Tetragonal Cu2MnI4 from first principles

This crystal was built from Cu2CoI4 (I-42m; itself a constructed crystal) by replacing Co by Mn.

The geometry is from PBEsol (our DFT code, 420 eV cutoff) under symmetry constraints. Values from the hybrid HSE06 (our DFT code), the machine-learned potential MACE-MPA-0 and r2SCAN (our DFT code) follow a separate relaxation.

Computing times, on virtual CPUs of a shared AMD EPYC server
Method | k-points | One run
PBEsol (our DFT code) | 6×6×3 | 1.9 min on 2 CPUs
r2SCAN (our DFT code) | 6×6×3 | 89 s on 2 CPUs
TASK (VASP) | 6×6×3 | not given
HSE06 (our DFT code) | 6×6×3 | 1.9 min on 16 CPUs
HISS (our DFT code) | 6×6×3 | 2.1 min on 16 CPUs
HSE06 (VASP) | 3×3×2 | not given
MACE-MPA-0 | n/a | under 1 s on 1 CPU
PBEsol+DMFT (w2dynamics) | 6×6×6 | not given
One run is the wall time to compute the 14-atom cell from scratch, at fixed geometry with those k-points, plus any analysis of its bands, orbitals and charges, which differs between methods. DMFT's k-points and times are for primitive cells, which can have fewer atoms, and one run covers its bands and all the iterations of its loop.

Spin-orbit coupling is left out of the properties listed below, though the crystal holds I. The formation energy's elemental references include the I2 molecule and antiferromagnetic fcc Mn. Bulk Cu2MnI4 was computed with one antiparallel order, which can lower its symmetry. At its relaxed geometry under PBEsol, the parallel order ends within 15 meV per magnetic atom, so the true order is left open.

Property | Method and value
Band gap (eV) | PBEsol gives 1.25, HSE06 gives 3.24, r2SCAN gives 1.96
Formation energy (eV/atom) | PBEsol gives −0.385, HSE06 gives −0.679, MACE-MPA-0 gives −0.417, r2SCAN gives −0.592
Volume per atom (Å³) | PBEsol gives 30.23, HSE06 gives 33.57, MACE-MPA-0 gives 33.56, r2SCAN gives 32.22
Bulk modulus (GPa) | MACE-MPA-0 gives 16
Harmonic-mean electron mass (m_e) | HSE06 gives 0.334, r2SCAN gives 2.378
Harmonic-mean hole mass (m_e) | HSE06 gives 0.78, r2SCAN gives 1.00

In PBEsol the gap is direct; the valence edge is mainly I p and Cu d; the conduction edge is mainly Mn d. Dynamical mean-field theory (PBEsol+DMFT in w2dynamics; U = 6.8 eV and J = 0.76 eV on Mn d; a static U of 3 eV on I p) describes the paramagnet at 600 K. Such results depend on U and J, and a gap is typically 0.6 eV off. The paramagnet is an insulator, whose gap is set by a wide band with few states. It has a gap of about 2.7 eV and unscreened d moments of up to 4.9 μB.

At 0 K, PBEsol finds no imaginary vibration at the zone centre.

The crystal is tetragonal, I-42m (No. 121), with a = 5.970 Å, c = 11.877 Å. Its sites are Mn 2a (0, 0, 0); Cu 4d (0, 1/2, 1/4); I 8i (0.261, 0.261, 0.1257). Mn has 4 I at 2.66 Å; Cu has 4 I at 2.58 Å.